Relaxed structures: P-6m2 NbN(10-10) on I4/mmm Pt2Si(101)

5 cells of NbN(10-10) on 3 of Pt2Si(101), with [1-213] along [11-1]; the film is strained by +0.8% and −1.2% in the plane and +0.2% along its normal. The learned potential PET-MAD placed the film on the substrate, for up to three pairs of terminations. DFT then relaxed up to 6 Å on each side of the interface, with the rest of the substrate held and the rest of the film rigid, and the same atoms of each slab alone.

The interface (25 N, 25 Nb, 24 Pt and 12 Si atoms), relaxed in r2SCAN+rVV10:
86
Lattice="-1.9689 3.5694 0 -9.8447 -3.5694 0 0 0 38.4" pbc="T T F"
Pt -7.878 -1.983 7.189
Pt -5.91 1.586 7.189
Pt -1.972 1.586 7.189
Si -9.846 -3.193 7.668
Si -7.877 0.376 7.668
Si -3.939 0.376 7.668
Pt -9.846 -0.781 8.628
Pt -5.909 -0.781 8.628
Pt -3.94 2.788 8.628
Pt -9.845 -3.152 10.204
Pt -7.876 0.417 10.204
Pt -3.939 0.418 10.204
Si -9.845 -0.802 11.037
Si -5.907 -0.802 11.037
Si -3.938 2.768 11.037
Pt -7.876 -2.017 11.842
Pt -5.907 1.553 11.842
Pt -1.969 1.553 11.842
Pt -9.845 -0.931 13.484
Pt -5.907 -0.931 13.484
Pt -3.938 2.639 13.484
Si -7.879 -2.146 14.294
Si -5.896 1.41 14.324
Si -1.97 1.394 14.292
Pt -9.812 -3.406 15.107
Pt -7.885 0.204 15.102
Pt -3.949 0.158 15.126
Pt -1.944 1.275 16.718
Pt -7.87 -2.197 16.757
Pt -5.911 1.251 16.807
Si -9.854 -3.438 17.555
Si -3.883 0.04 17.565
Si -7.887 0.092 17.565
Pt -9.868 -1.052 18.366
Pt -3.864 2.428 18.358
Pt -5.886 -1.151 18.525
N -4.55 -1.44 20.341
N -7.178 -0.762 20.327
N -9.982 -0.081 20.306
N -3.725 1.454 20.313
N -0.94 0.689 20.428
Nb -9.027 -1.833 20.985
Nb -2.707 -0.365 20.984
Nb -5.475 0.333 20.998
Nb -8.223 1.04 21.001
Nb -1.93 2.47 20.971
N -7.63 -2.182 22.7
N -10.386 -1.451 22.717
N -4.099 -0.011 22.704
N -6.849 0.686 22.707
N -3.311 2.828 22.718
Nb -9.409 -3.242 23.562
Nb -5.864 -1.097 23.56
Nb -8.62 -0.393 23.562
Nb -2.319 1.05 23.562
Nb -5.078 1.77 23.562
N -4.486 -1.453 25.268
N -7.242 -0.739 25.268
N -9.999 -0.025 25.268
N -0.942 0.689 25.268
N -3.698 1.403 25.268
Nb -9.014 -1.81 26.12
Nb -2.714 -0.382 26.12
Nb -5.47 0.332 26.12
Nb -8.227 1.046 26.12
Nb -1.926 2.473 26.12
N -7.638 -2.167 27.826
N -10.395 -1.453 27.826
N -4.094 -0.025 27.826
N -6.85 0.689 27.826
N -3.306 2.83 27.826
Nb -9.408 -3.238 28.687
Nb -5.864 -1.096 28.687
Nb -8.621 -0.382 28.687
Nb -2.32 1.045 28.687
Nb -5.077 1.759 28.687
N -4.487 -1.453 30.374
N -7.243 -0.739 30.374
N -9.999 -0.026 30.374
N -0.942 0.688 30.374
N -3.699 1.402 30.374
Nb -9.014 -1.81 31.218
Nb -2.713 -0.382 31.218
Nb -5.47 0.332 31.218
Nb -8.226 1.046 31.218
Nb -1.925 2.473 31.218

The strained slab of P-6m2 NbN(10-10) alone (25 N and 25 Nb atoms), relaxed in r2SCAN+rVV10:
50
Lattice="-1.9689 3.5694 0 -9.8447 -3.5694 0 0 0 24" pbc="T T F"
N -4.462 -1.428 6.58
N -7.219 -0.714 6.58
N -9.975 0 6.58
N -0.918 0.714 6.58
N -3.675 1.428 6.58
Nb -8.991 -1.784 7.177
Nb -2.69 -0.357 7.177
Nb -5.447 0.357 7.177
Nb -8.203 1.071 7.177
Nb -1.903 2.499 7.177
N -7.612 -2.142 8.94
N -10.369 -1.428 8.94
N -4.068 0 8.94
N -6.825 0.714 8.94
N -3.281 2.856 8.94
Nb -9.384 -3.212 9.784
Nb -5.84 -1.071 9.784
Nb -8.597 -0.357 9.784
Nb -2.296 1.071 9.784
Nb -5.053 1.785 9.784
N -4.462 -1.427 11.498
N -7.218 -0.714 11.498
N -9.975 0 11.498
N -0.918 0.714 11.498
N -3.674 1.428 11.498
Nb -8.99 -1.784 12.35
Nb -2.69 -0.357 12.35
Nb -5.446 0.357 12.35
Nb -8.203 1.071 12.35
Nb -1.902 2.499 12.35
N -7.614 -2.141 14.057
N -10.371 -1.428 14.057
N -4.07 0 14.057
N -6.827 0.714 14.057
N -3.282 2.856 14.057
Nb -9.384 -3.212 14.917
Nb -5.84 -1.071 14.917
Nb -8.597 -0.357 14.917
Nb -2.296 1.071 14.917
Nb -5.053 1.785 14.917
N -4.463 -1.428 16.604
N -7.219 -0.714 16.604
N -9.976 0 16.604
N -0.918 0.714 16.604
N -3.675 1.428 16.604
Nb -8.99 -1.785 17.448
Nb -2.689 -0.357 17.448
Nb -5.446 0.357 17.448
Nb -8.202 1.071 17.448
Nb -1.902 2.499 17.448
